Relaxed structures from a DFT study of the reaction N-SiH2(NEt2)* + N → N-SiH2(NEtCHMe)* + NH (hydrogen abstraction by a radical; following N-H* + SiH2(NEt2)2 → N-SiH2(NEt2)* + HNEt2; the grafted Si is bonded to one NH of the surface) on β-Si3N4(0001) with 6.0 NH2 and 6.0 NH per nm²

They can include metastable forms, forms that only their symmetry keeps from distorting, and reference structures, such as a clean host or a free molecule. Many lattices were held, and may come from another functional. Learned potentials proposed many of the starting structures, and made any amorphous part.

A slab (4 C, 55 H, 70 N and 46 Si atoms, net moment 1 μB), relaxed in r2SCAN+rVV10 with the first 60 atoms held:
175
Lattice="13.1581 0 0 -6.5791 11.3953 0 0 0 27.5" pbc="T T F"
H 10.907 0.976 6
H 6.859 1.361 6
H 1.971 1.461 6
H 4.328 4.775 6
H 0.28 5.159 6
H 8.55 5.26 6
H -2.251 8.573 6
H 6.859 8.958 6
H 1.971 9.058 6
H 4.546 1.866 6.36
H -0.657 2.727 6.36
H 9.269 3.005 6.359
H -2.033 5.664 6.36
H 5.922 6.525 6.36
H 2.689 6.803 6.359
H 4.546 9.463 6.36
H -0.657 10.323 6.36
H -3.89 10.602 6.359
N 8.772 0 7.197
Si 10.487 0.212 7.197
Si 7.731 1.379 7.197
Si 1.52 2.207 7.197
N -0.203 2.392 7.197
N 4.609 2.426 7.197
N 8.752 2.779 7.197
N 2.193 3.798 7.197
Si 3.908 4.011 7.197
Si 1.152 5.177 7.197
Si 8.099 6.006 7.197
N -1.97 6.225 7.197
N 6.376 6.191 7.197
N 2.173 6.577 7.197
N -4.386 7.597 7.197
Si -2.672 7.809 7.197
Si 7.731 8.975 7.197
Si 1.52 9.804 7.197
N -0.203 9.989 7.197
N 4.609 10.023 7.197
N -4.406 10.375 7.197
N 4.386 0 8.649
N 10.985 1.02 8.649
N 1.97 1.372 8.649
N 6.783 1.406 8.649
Si 5.059 1.591 8.649
Si -1.152 2.42 8.649
Si 9.251 3.586 8.649
N -2.193 3.799 8.649
N 4.406 4.818 8.649
N 0.203 5.205 8.649
N 8.549 5.171 8.649
Si -1.52 5.389 8.649
Si 5.427 6.218 8.649
Si 2.672 7.384 8.649
N 4.386 7.597 8.649
N -2.173 8.617 8.649
N 1.97 8.969 8.649
N 6.782 9.003 8.649
Si 5.059 9.188 8.649
Si -1.152 10.017 8.649
Si -3.908 11.183 8.649
Si 10.492 0.201 10.101
Si 7.738 1.389 10.103
Si 1.505 2.208 10.101
N -0.219 2.392 10.094
N 4.618 2.413 10.095
N 8.759 2.791 10.094
N 2.192 3.799 10.132
Si 3.914 3.998 10.101
Si 1.158 5.189 10.102
Si 8.085 6.006 10.102
N -1.962 6.211 10.094
N 6.36 6.191 10.094
N 2.181 6.591 10.094
N -4.386 7.597 10.131
Si -2.665 7.797 10.1
Si 7.739 8.987 10.101
Si 1.505 9.803 10.103
N -0.22 9.988 10.094
N 4.616 10.01 10.093
N -4.399 10.389 10.094
N 2.192 11.393 10.133
N 4.384 0.001 11.645
N 10.989 1.003 11.552
N 1.952 1.376 11.555
N 6.796 1.416 11.557
Si 5.078 1.586 11.556
Si -1.164 2.408 11.555
Si 9.243 3.599 11.557
N 10.963 3.798 11.647
N 4.411 4.801 11.554
N 0.214 5.222 11.556
N 8.529 5.173 11.555
Si -1.508 5.384 11.555
Si 5.417 6.206 11.555
Si 2.67 7.4 11.553
N 4.387 7.599 11.649
N -2.169 8.6 11.553
N 1.947 8.97 11.562
N 6.794 9.016 11.554
Si 5.076 9.187 11.553
Si -1.165 10.007 11.555
Si -3.913 11.199 11.555
N -0.155 2.424 12.933
N 4.568 2.452 12.938
N 8.747 2.726 12.939
N -2.024 6.25 12.936
N 6.419 6.217 12.938
N 2.193 6.509 12.938
N -0.161 10.027 12.937
N 4.567 10.06 12.933
N -4.407 10.322 12.937
Si 10.476 0.237 13.02
Si 7.716 1.364 13.029
Si 1.538 2.208 13.018
Si 3.901 4.02 13.016
Si 1.144 5.155 13.016
Si 8.113 6.005 13.018
Si -2.69 7.824 13.011
Si 7.721 8.961 13.018
Si 1.531 9.817 13.022
N 8.774 0.001 13.188
N 2.196 3.797 13.181
N 8.766 7.596 13.178
H 4.158 1.819 13.626
H 9.507 2.677 13.62
H -0.499 3.092 13.623
H -2.455 5.616 13.612
H 2.985 6.4 13.578
H 6.081 6.898 13.619
H 4.208 9.42 13.638
H -3.649 10.274 13.619
H -0.494 10.718 13.613
H 1.838 7.919 14.268
N 10.909 1.16 14.41
N 6.727 1.273 14.436
N 2.099 1.376 14.425
N 4.334 4.938 14.415
N 0.142 5.105 14.422
N 8.679 5.177 14.425
N -2.246 8.733 14.411
N 1.988 8.918 14.426
N 6.718 8.893 14.426
H -0.546 5.84 14.521
H -1.261 8.938 14.518
H 1.788 0.423 14.557
H 11.887 1.356 14.569
H 6.074 2.027 14.6
H 8.374 4.223 14.567
H 5.314 5.141 14.558
H 6.082 9.663 14.585
H 10.434 0.884 15.259
H 7.246 1.029 15.282
H 2.029 1.912 15.28
H 3.883 4.647 15.273
H 0.638 4.941 15.288
H 8.631 5.715 15.281
H -2.645 8.388 15.274
H 7.214 8.651 15.274
Si 2.438 9.347 16.012
H 3.667 10.178 16.059
H -0.716 10.267 16.248
H 0.076 7.86 16.257
H 2.683 8.068 16.723
N 1.29 10.315 16.91
H 9.197 0.531 17.106
C -0.099 9.879 17.074
C 8.145 0.27 17.157
C -0.241 8.369 17.172
H -1.29 8.111 17.343
H 6.228 1.168 17.613
C 7.253 1.114 17.998
H 7.645 2.133 18.029
H 0.346 7.973 18.005
H -0.494 10.322 17.993
H 7.179 0.765 19.043

A slab (4 C, 55 H, 70 N and 46 Si atoms, net moment 1 μB), relaxed in r2SCAN+rVV10 with the first 60 atoms held:
175
Lattice="13.1581 0 0 -6.5791 11.3953 0 0 0 27.5" pbc="T T F"
H 10.907 0.976 6
H 6.859 1.361 6
H 1.971 1.461 6
H 4.328 4.775 6
H 0.28 5.159 6
H 8.55 5.26 6
H -2.251 8.573 6
H 6.859 8.958 6
H 1.971 9.058 6
H 4.546 1.866 6.36
H -0.657 2.727 6.36
H 9.269 3.005 6.359
H -2.033 5.664 6.36
H 5.922 6.525 6.36
H 2.689 6.803 6.359
H 4.546 9.463 6.36
H -0.657 10.323 6.36
H -3.89 10.602 6.359
N 8.772 0 7.197
Si 10.487 0.212 7.197
Si 7.731 1.379 7.197
Si 1.52 2.207 7.197
N -0.203 2.392 7.197
N 4.609 2.426 7.197
N 8.752 2.779 7.197
N 2.193 3.798 7.197
Si 3.908 4.011 7.197
Si 1.152 5.177 7.197
Si 8.099 6.006 7.197
N -1.97 6.225 7.197
N 6.376 6.191 7.197
N 2.173 6.577 7.197
N -4.386 7.597 7.197
Si -2.672 7.809 7.197
Si 7.731 8.975 7.197
Si 1.52 9.804 7.197
N -0.203 9.989 7.197
N 4.609 10.023 7.197
N -4.406 10.375 7.197
N 4.386 0 8.649
N 10.985 1.02 8.649
N 1.97 1.372 8.649
N 6.783 1.406 8.649
Si 5.059 1.591 8.649
Si -1.152 2.42 8.649
Si 9.251 3.586 8.649
N -2.193 3.799 8.649
N 4.406 4.818 8.649
N 0.203 5.205 8.649
N 8.549 5.171 8.649
Si -1.52 5.389 8.649
Si 5.427 6.218 8.649
Si 2.672 7.384 8.649
N 4.386 7.597 8.649
N -2.173 8.617 8.649
N 1.97 8.969 8.649
N 6.782 9.003 8.649
Si 5.059 9.188 8.649
Si -1.152 10.017 8.649
Si -3.908 11.183 8.649
Si 10.491 0.201 10.101
Si 7.738 1.39 10.103
Si 1.505 2.208 10.101
N -0.219 2.392 10.094
N 4.619 2.413 10.095
N 8.76 2.791 10.094
N 2.192 3.799 10.132
Si 3.914 3.998 10.101
Si 1.158 5.19 10.102
Si 8.085 6.006 10.101
N -1.963 6.212 10.093
N 6.36 6.191 10.094
N 2.18 6.592 10.095
N -4.385 7.596 10.131
Si -2.665 7.797 10.1
Si 7.74 8.987 10.1
Si 1.505 9.803 10.103
N -0.219 9.988 10.094
N 4.616 10.011 10.093
N -4.399 10.389 10.094
N 2.192 11.393 10.134
Si 5.077 9.184 11.549
N 4.385 0.002 11.645
N 10.988 1.004 11.554
N 1.95 1.376 11.555
N 6.799 1.42 11.557
Si 5.08 1.588 11.557
Si -1.165 2.41 11.554
Si 9.243 3.599 11.557
N 10.962 3.798 11.646
N 4.409 4.803 11.554
N 0.213 5.223 11.556
N 8.529 5.173 11.555
Si -1.508 5.385 11.555
Si 5.416 6.206 11.554
Si 2.668 7.401 11.554
N 4.386 7.599 11.648
N -2.169 8.6 11.554
N 1.946 8.972 11.563
N 6.795 9.015 11.553
Si -1.166 10.008 11.553
Si -3.912 11.2 11.556
N -0.157 2.429 12.933
N 4.561 2.455 12.935
N 8.749 2.725 12.94
N -2.025 6.249 12.935
N 6.418 6.218 12.937
N 2.188 6.513 12.939
N -0.162 10.029 12.934
N 4.566 10.057 12.926
N -4.406 10.322 12.937
Si 10.478 0.235 13.02
Si 7.718 1.365 13.032
Si 1.536 2.21 13.017
Si 3.897 4.024 13.015
Si 1.142 5.157 13.017
Si 8.112 6.005 13.017
Si -2.689 7.822 13.014
Si 7.722 8.961 13.017
Si 1.53 9.818 13.024
N 8.775 0 13.193
N 2.193 3.799 13.179
N 8.766 7.595 13.179
H 4.152 1.821 13.622
H 9.5 2.688 13.631
H -0.496 3.109 13.616
H -2.447 5.615 13.615
H 2.974 6.411 13.586
H 6.079 6.898 13.618
H 4.239 9.416 13.643
H -3.65 10.275 13.622
H -0.501 10.721 13.605
H 1.781 7.924 14.286
N 10.932 1.138 14.419
N 6.718 1.287 14.418
N 2.094 1.38 14.425
N 4.332 4.938 14.417
N 0.141 5.103 14.423
N 8.673 5.177 14.426
N -2.235 8.727 14.414
N 1.96 8.92 14.437
N 6.719 8.896 14.426
H 11.917 1.35 14.52
H -0.534 5.847 14.539
H -1.248 8.937 14.492
H 1.784 0.426 14.554
H 6.031 1.999 14.608
H 8.355 4.227 14.569
H 5.313 5.141 14.554
H 6.094 9.674 14.588
H 7.061 0.821 15.247
H 10.55 0.764 15.279
H 2.01 1.916 15.279
H 3.891 4.633 15.275
H 0.641 4.922 15.284
H 8.608 5.721 15.277
H -2.604 8.362 15.284
H 7.217 8.651 15.272
Si 2.573 9.301 15.974
H -0.184 9.757 16.023
H 3.917 9.943 15.96
H 8.998 1.691 16.567
H 2.689 7.999 16.694
C 0.213 10.347 16.84
N 1.603 10.445 16.859
C 8.573 1.417 17.537
H 7.507 1.656 17.508
H -1.681 10.457 17.778
C 2.218 11.335 17.841
H 3.292 11.124 17.858
C -0.629 10.583 18.042
H 9.04 2.036 18.307
H 6.061 0.194 18.464
H 1.842 11.103 18.846
H -0.409 9.879 18.863

A slab (4 C, 55 H, 70 N and 46 Si atoms, net moment 1 μB), relaxed in r2SCAN+rVV10 with the first 60 atoms held:
175
Lattice="13.1581 0 0 -6.5791 11.3953 0 0 0 27.5" pbc="T T F"
H 10.907 0.976 6
H 6.859 1.361 6
H 1.971 1.461 6
H 4.328 4.775 6
H 0.28 5.159 6
H 8.55 5.26 6
H -2.251 8.573 6
H 6.859 8.958 6
H 1.971 9.058 6
H 4.546 1.866 6.36
H -0.657 2.727 6.36
H 9.268 3.005 6.359
H -2.033 5.664 6.36
H 5.922 6.525 6.36
H 2.69 6.803 6.359
H 4.546 9.463 6.36
H -0.657 10.323 6.36
H -3.89 10.602 6.359
N 8.772 0 7.197
Si 10.487 0.212 7.197
Si 7.731 1.378 7.197
Si 1.52 2.207 7.197
N -0.203 2.392 7.197
N 4.609 2.426 7.197
N 8.752 2.779 7.197
N 2.193 3.798 7.197
Si 3.908 4.011 7.197
Si 1.152 5.177 7.197
Si 8.099 6.006 7.197
N -1.97 6.225 7.197
N 6.376 6.19 7.197
N 2.173 6.577 7.197
N -4.386 7.597 7.197
Si -2.672 7.809 7.197
Si 7.731 8.975 7.197
Si 1.52 9.804 7.197
N -0.203 9.989 7.197
N 4.609 10.023 7.197
N -4.406 10.375 7.197
N 4.386 0 8.649
N 10.985 1.02 8.649
N 1.97 1.372 8.649
N 6.782 1.406 8.649
Si 5.059 1.591 8.649
Si -1.152 2.42 8.649
Si 9.251 3.586 8.649
N -2.193 3.798 8.649
N 4.406 4.818 8.649
N 0.203 5.205 8.649
N 8.549 5.171 8.649
Si -1.52 5.39 8.649
Si 5.427 6.218 8.649
Si 2.672 7.384 8.649
N 4.386 7.597 8.649
N -2.173 8.617 8.649
N 1.97 8.969 8.649
N 6.782 9.003 8.649
Si 5.059 9.188 8.649
Si -1.152 10.017 8.649
Si -3.908 11.183 8.649
Si 10.492 0.201 10.101
Si 7.738 1.389 10.102
Si 1.505 2.208 10.102
N -0.219 2.392 10.094
N 4.618 2.413 10.096
N 8.76 2.791 10.093
N 2.192 3.799 10.131
Si 3.914 3.998 10.102
Si 1.159 5.189 10.102
Si 8.085 6.007 10.102
N -1.962 6.212 10.094
N 6.36 6.191 10.094
N 2.182 6.591 10.095
N -4.386 7.597 10.131
Si -2.665 7.797 10.1
Si 7.739 8.987 10.101
Si 1.505 9.803 10.103
N -0.219 9.988 10.094
N 4.616 10.01 10.094
N -4.399 10.389 10.094
N 2.193 11.393 10.132
N 4.385 0.002 11.646
N 10.99 1.003 11.553
N 1.952 1.376 11.555
N 6.797 1.417 11.555
Si 5.079 1.587 11.558
Si -1.163 2.408 11.556
Si 9.245 3.6 11.555
N 10.964 3.797 11.646
N 4.41 4.802 11.555
N 0.215 5.221 11.556
N 8.529 5.173 11.555
Si -1.506 5.384 11.555
Si 5.416 6.206 11.556
Si 2.669 7.4 11.555
N -2.169 8.6 11.554
N 1.947 8.971 11.562
N 6.796 9.015 11.554
Si 5.078 9.186 11.552
Si -1.166 10.007 11.554
Si -3.913 11.199 11.556
N 4.387 7.599 11.651
N -0.155 2.422 12.935
N 4.574 2.454 12.941
N 8.75 2.727 12.936
N -2.024 6.248 12.935
N 6.419 6.216 12.938
N 2.188 6.513 12.94
N -0.161 10.028 12.934
N 4.572 10.062 12.932
N -4.406 10.322 12.938
Si 10.478 0.237 13.021
Si 7.722 1.365 13.022
Si 1.539 2.207 13.019
Si 3.902 4.021 13.018
Si 1.145 5.155 13.017
Si 8.113 6.004 13.018
Si -2.69 7.82 13.012
Si 7.722 8.961 13.018
Si 1.531 9.817 13.022
N 8.776 0 13.182
N 2.197 3.796 13.179
N 8.765 7.595 13.179
H 4.172 1.821 13.633
H 9.509 2.678 13.619
H -0.497 3.096 13.621
H -2.447 5.614 13.615
H 2.975 6.412 13.587
H 6.08 6.897 13.619
H 4.238 9.422 13.647
H -3.649 10.276 13.622
H -0.499 10.716 13.611
H 1.796 7.93 14.307
N 10.904 1.157 14.416
N 6.741 1.274 14.433
N 2.101 1.377 14.426
N 4.333 4.936 14.42
N 0.142 5.096 14.422
N 8.677 5.174 14.424
N -2.236 8.725 14.412
N 1.966 8.928 14.439
N 6.721 8.892 14.428
H -0.532 5.841 14.538
H -1.248 8.927 14.491
H 1.789 0.425 14.56
H 11.881 1.362 14.572
H 6.103 2.028 14.642
H 8.375 4.219 14.559
H 5.313 5.141 14.559
H 6.095 9.669 14.598
H 7.234 0.935 15.251
H 10.435 0.877 15.268
H 2.034 1.913 15.281
H 3.891 4.631 15.277
H 0.64 4.912 15.283
H 8.619 5.707 15.282
H -2.614 8.375 15.282
H 7.217 8.637 15.272
Si 2.527 9.383 15.978
H -0.22 9.734 15.982
H 3.862 10.036 15.978
H 2.62 8.122 16.766
N 1.508 10.567 16.758
C 0.082 10.264 16.889
H -0.492 11.197 16.897
H 7.416 1.895 17.401
C 8.642 0.112 17.631
H 9.719 0.225 17.557
H 0.244 8.456 18.076
C -0.254 9.428 18.118
C 7.832 1.23 18.18
H -1.333 9.258 18.182
H 6.978 0.89 18.778
H 8.455 1.85 18.827
H 0.068 9.93 19.033
